Relaxed crystal structures

Ta2MoSi (P42/n), relaxed in r2SCAN:
{"group": "P4_2/n", "origin": 2, "cell": {"a": 10.088, "c": 5.113}, "sites": [["Mo", "8g", 0.0322, 0.5864, 0.2399], ["Ta", "8g", 0.1065, 0.2065, 0.0173], ["Ta", "8g", 0.1412, 0.6667, 0.7225], ["Si", "8g", 0.0473, 0.1969, 0.5187]]}

Tc3Si (P42/n), relaxed in PBEsol:
{"group": "P4_2/n", "origin": 2, "cell": {"a": 9.628, "c": 4.722}, "sites": [["Tc", "8g", 0.0277, 0.5818, 0.2772], ["Tc", "8g", 0.1018, 0.2194, 0.0085], ["Tc", "8g", 0.1447, 0.6729, 0.752], ["Si", "8g", 0.0463, 0.1996, 0.5008]]}

Tc3Si (P42/n), relaxed in r2SCAN:
{"group": "P4_2/n", "origin": 2, "cell": {"a": 9.674, "c": 4.735}, "sites": [["Tc", "8g", 0.0271, 0.5823, 0.2777], ["Tc", "8g", 0.1019, 0.2196, 0.0085], ["Tc", "8g", 0.1449, 0.6738, 0.7523], ["Si", "8g", 0.0459, 0.1991, 0.5003]]}

Mo2TcSi (P42/n), relaxed in PBEsol:
{"group": "P4_2/n", "origin": 2, "cell": {"a": 9.805, "c": 4.803}, "sites": [["Mo", "8g", 0.0313, 0.5843, 0.2665], ["Mo", "8g", 0.1093, 0.2195, 0.0089], ["Tc", "8g", 0.144, 0.6776, 0.7461], ["Si", "8g", 0.0412, 0.1995, 0.5081]]}

NbTc2Si (P42/n), relaxed in PBEsol:
{"group": "P4_2/n", "origin": 2, "cell": {"a": 9.753, "c": 4.941}, "sites": [["Tc", "8g", 0.0314, 0.5898, 0.2543], ["Nb", "8g", 0.1047, 0.2112, 0.0197], ["Tc", "8g", 0.1435, 0.6779, 0.7317], ["Si", "8g", 0.0359, 0.1925, 0.52]]}

MoTc2Si (P42/n), relaxed in r2SCAN:
{"group": "P4_2/n", "origin": 2, "cell": {"a": 9.803, "c": 4.732}, "sites": [["Mo", "8g", 0.0279, 0.5793, 0.2712], ["Tc", "8g", 0.1064, 0.2223, 0.0057], ["Tc", "8g", 0.1451, 0.6752, 0.7538], ["Si", "8g", 0.0457, 0.2042, 0.5003]]}

Ta2MoSi (P42/nbc), relaxed in r2SCAN:
{"group": "P4_2/nbc", "origin": 2, "cell": {"a": 10.078, "c": 5.087}, "sites": [["Ta", "8h", 0.5998, 0.25, 0], ["Mo", "8j", 0.0472, 0.0472, 0.25], ["Ta", "8j", 0.6579, 0.6579, 0.25], ["Si", "8i", 0.5432, 0.25, 0.5]]}
